Relaxed structures: Fm-3m DyH2(111) on R-3c CaCO3(10-14)

7 cells of DyH2(111) on 2 of CaCO3(10-14), with [12-3] along [3-2-1-1]; the film is strained by +3.6% and −3.9% in the plane and +0.2% along its normal. The learned potential PET-MAD placed the film on the substrate, for up to three pairs of terminations. DFT then relaxed up to 6 Å on each side of the interface, with the rest of the substrate held and the rest of the film rigid, and the same atoms of each slab alone.

The interface (24 C, 24 Ca, 28 Dy, 56 H and 72 O atoms), relaxed in r2SCAN+rVV10:
204
Lattice="5.0064 8.0444 0 -5.0064 8.0444 0 0 0 43.2" pbc="T T F"
O -0.825 1.812 7.162
O 0.812 5.827 7.168
O -0.825 9.857 7.162
O 0.812 13.871 7.168
O 1.251 2.42 7.74
O -1.263 6.442 7.741
O 3.743 6.442 7.741
O 1.251 10.464 7.74
C -0.036 2.534 7.837
C 0.024 6.555 7.837
C -0.036 10.579 7.837
C 0.024 14.6 7.837
Ca -2.525 4.445 7.917
Ca 2.481 4.445 7.917
Ca -2.487 8.471 7.916
Ca 2.519 8.471 7.916
O -0.515 3.443 8.64
O -4.503 7.471 8.634
O 0.503 7.471 8.634
O -0.515 11.488 8.64
O 1.89 4.855 10.111
O -1.895 8.874 10.112
O 3.112 8.874 10.112
O 1.89 12.899 10.111
Ca -0.008 3.685 10.887
C -2.498 5.67 10.891
O -1.215 5.7 10.9
C 2.508 5.67 10.891
Ca 0.004 7.705 10.886
O -3.796 9.722 10.898
C -2.514 9.692 10.89
O 1.21 9.722 10.898
C 2.493 9.692 10.89
Ca -0.008 11.729 10.887
O -1.215 13.744 10.9
Ca 0.004 15.749 10.886
O -3.168 6.445 11.665
O 1.838 6.445 11.665
O -1.844 10.469 11.662
O 3.162 10.469 11.662
O 0.645 3.927 13.135
O -0.645 7.949 13.135
O 4.361 7.949 13.135
O 0.645 11.971 13.135
C 0 0.708 13.912
O -1.291 4.73 13.912
C 0 4.73 13.912
Ca -2.503 6.741 13.912
Ca 2.503 6.741 13.912
O -3.716 8.752 13.912
C 0 8.752 13.912
O 1.291 8.752 13.912
Ca -2.503 10.764 13.912
Ca 2.503 10.764 13.912
O -1.291 12.775 13.912
C 0 12.775 13.912
O -0.645 1.512 14.69
O 0.645 5.534 14.69
O -0.645 9.556 14.69
O 0.645 13.578 14.69
O 1.858 3.021 16.15
O -1.858 7.043 16.15
O 3.149 7.043 16.15
O 1.858 11.065 16.15
Ca 0 1.813 16.927
O -1.212 3.824 16.927
Ca 0 5.835 16.927
O -3.794 7.846 16.927
C -2.503 7.846 16.927
O 1.212 7.846 16.927
C 2.503 7.846 16.927
Ca 0 9.857 16.927
C -2.503 11.868 16.927
O -1.212 11.868 16.927
C 2.503 11.868 16.927
Ca 0 13.879 16.927
O 1.858 4.627 17.705
O -1.858 8.649 17.705
O 3.149 8.649 17.705
O 1.858 12.672 17.705
O 0.658 2.193 19.139
O -0.726 14.056 19.114
O -0.558 6.118 19.18
O 0.495 10.107 19.182
O -3.793 6.929 19.71
C -0.067 14.932 19.784
C -0.014 2.933 19.942
O -1.3 2.956 19.892
Ca -2.501 5.001 19.925
Ca -2.547 8.929 19.896
Ca 2.442 4.912 20.006
C -0.019 6.918 20.033
Ca 2.43 9.003 20.021
C -0.041 10.96 19.978
O 1.265 6.943 20.169
O -1.316 10.941 20.201
O 4.303 7.722 20.524
O 0.671 11.82 20.599
O 0.605 3.655 20.817
O -0.757 7.67 20.763
O -3.258 8.882 22.03
O -1.801 5.297 22.156
O 1.093 9.622 22.21
O 3.138 5.398 22.354
O 3.312 9.579 22.35
C 2.18 10.079 22.718
O 1.082 13.844 22.659
Ca 4.631 7.665 22.789
Ca -0.169 11.758 22.827
Ca -0.449 3.526 22.932
C -2.664 5.966 22.851
C 2.163 5.737 23.149
Ca -0.242 7.888 23.074
C -2.988 9.508 23.111
O 2.027 6.986 23.448
O -1.78 9.842 23.424
O 2.159 11.093 23.503
O 1.368 4.839 23.616
O -2.237 6.83 23.694
O 1.007 1.733 23.879
H -1.194 12.126 24.878
H 4.187 7.472 25.034
H 0.718 9.546 24.967
H -0.565 3.091 25.182
H 0.085 6.507 25.205
H 1.604 13.213 25.317
H -2.589 8.637 25.586
Dy 0.889 4.532 26.032
Dy -1.156 10.155 26.026
Dy 2.384 11.306 26.006
Dy 0.347 1.063 26.077
Dy -1.931 6.708 26.076
Dy 1.643 7.846 26.05
Dy -0.34 13.616 26.223
H 2.5 5.926 26.625
H 3.186 9.341 26.617
H -1.156 4.747 26.721
H -3.234 10.666 26.678
H -3.988 7.154 26.791
H -0.414 8.225 26.755
H 0.329 11.63 26.754
H 1.002 4.429 28.217
H 1.726 7.862 28.212
H -1.135 10.15 28.225
H 2.451 11.287 28.22
H 0.326 0.982 28.254
H -1.859 6.719 28.288
H -0.412 13.595 28.331
Dy 3.209 9.348 28.94
Dy -1.111 4.757 28.977
Dy 2.477 5.922 28.959
Dy -3.937 7.073 29.021
Dy -0.373 8.198 28.988
Dy -3.219 10.541 28.962
Dy 0.366 11.631 28.982
H -0.332 2.82 29.738
H 0.382 6.255 29.748
H 3.954 7.417 29.744
H -2.474 8.589 29.742
H 1.114 9.695 29.745
H -1.755 12.024 29.74
H 1.809 13.149 29.758
H -1.067 4.761 31.202
H 2.509 5.91 31.202
H -3.927 7.06 31.202
H -0.351 8.209 31.202
H 3.225 9.358 31.202
H -3.212 10.507 31.202
H 0.364 11.656 31.202
Dy -0.316 2.821 31.958
Dy -3.177 5.12 31.958
Dy 0.399 6.269 31.958
Dy 3.975 7.418 31.958
Dy -2.462 8.567 31.958
Dy 1.114 9.716 31.958
Dy -1.746 12.015 31.958
H 0.438 0.886 32.735
H 1.153 4.333 32.735
H -1.707 6.632 32.735
H 1.869 7.781 32.735
H -0.992 10.079 32.735
H 2.584 11.229 32.735
H -0.277 13.527 32.735
H -0.295 2.813 34.24
H -3.156 5.111 34.24
H 0.42 6.261 34.24
H 3.996 7.41 34.24
H -2.441 8.559 34.24
H 1.135 9.708 34.24
H -1.726 12.007 34.24
Dy 0.463 0.871 34.93
Dy 1.179 4.319 34.93
Dy -1.682 6.617 34.93
Dy 1.894 7.766 34.93
Dy -0.967 10.065 34.93
Dy 2.609 11.214 34.93
Dy -0.252 13.512 34.93
H -0.94 4.689 35.874
H 2.636 5.839 35.874
H -3.801 6.988 35.874
H -0.225 8.137 35.874
H 3.351 9.286 35.874
H -3.086 10.435 35.874
H 0.49 11.585 35.874

The strained slab of Fm-3m DyH2(111) alone (28 Dy and 56 H atoms), relaxed in r2SCAN+rVV10:
84
Lattice="5.0064 8.0444 0 -5.0064 8.0444 0 0 0 24" pbc="T T F"
H -0.492 2.89 6.672
H 0.223 6.338 6.671
H 3.799 7.487 6.672
H -2.638 8.636 6.672
H 0.939 9.785 6.672
H -1.922 12.084 6.671
H 1.654 13.233 6.672
Dy 0.246 0.957 7.625
Dy 0.961 4.404 7.625
Dy -1.9 6.703 7.625
Dy 1.676 7.852 7.625
Dy -1.185 10.15 7.625
Dy 2.391 11.299 7.625
Dy -0.469 13.598 7.625
H -1.135 4.755 8.245
H 2.441 5.904 8.245
H -3.996 7.053 8.245
H -0.42 8.203 8.245
H 3.156 9.352 8.245
H -3.28 10.501 8.245
H 0.296 11.65 8.245
H 0.285 0.931 9.767
H 1 4.378 9.767
H -1.86 6.677 9.767
H 1.716 7.826 9.767
H -1.145 10.124 9.767
H 2.431 11.273 9.767
H -0.43 13.572 9.767
Dy -1.099 4.729 10.507
Dy 2.477 5.878 10.507
Dy -3.96 7.027 10.507
Dy -0.384 8.176 10.507
Dy 3.192 9.326 10.507
Dy -3.245 10.475 10.507
Dy 0.331 11.624 10.507
H -0.345 2.785 11.28
H 0.37 6.232 11.28
H 3.946 7.381 11.28
H -2.491 8.531 11.28
H 1.085 9.68 11.28
H -1.776 11.978 11.28
H 1.8 13.127 11.28
H -1.079 4.728 12.736
H 2.497 5.877 12.736
H -3.94 7.027 12.736
H -0.364 8.176 12.736
H 3.212 9.325 12.736
H -3.225 10.474 12.736
H 0.351 11.623 12.736
Dy -0.329 2.788 13.492
Dy 0.387 6.236 13.492
Dy 3.963 7.385 13.492
Dy -2.474 8.534 13.492
Dy 1.102 9.683 13.492
Dy -1.759 11.982 13.492
Dy 1.817 13.131 13.492
H 0.426 0.853 14.269
H 1.141 4.3 14.269
H -1.72 6.599 14.269
H 1.856 7.748 14.269
H -1.005 10.046 14.269
H 2.571 11.195 14.269
H -0.289 13.494 14.269
H -0.308 2.78 15.774
H 0.407 6.228 15.774
H 3.983 7.377 15.774
H -2.453 8.526 15.774
H 1.123 9.675 15.774
H -1.738 11.973 15.774
H 1.838 13.123 15.774
Dy 0.451 0.838 16.465
Dy 1.166 4.285 16.465
Dy -1.695 6.584 16.465
Dy 1.881 7.733 16.465
Dy -0.979 10.031 16.465
Dy 2.597 11.181 16.465
Dy -0.264 13.479 16.465
H -0.952 4.656 17.408
H 2.624 5.805 17.408
H -3.813 6.955 17.408
H -0.237 8.104 17.408
H 3.339 9.253 17.408
H -3.098 10.402 17.408
H 0.478 11.552 17.408
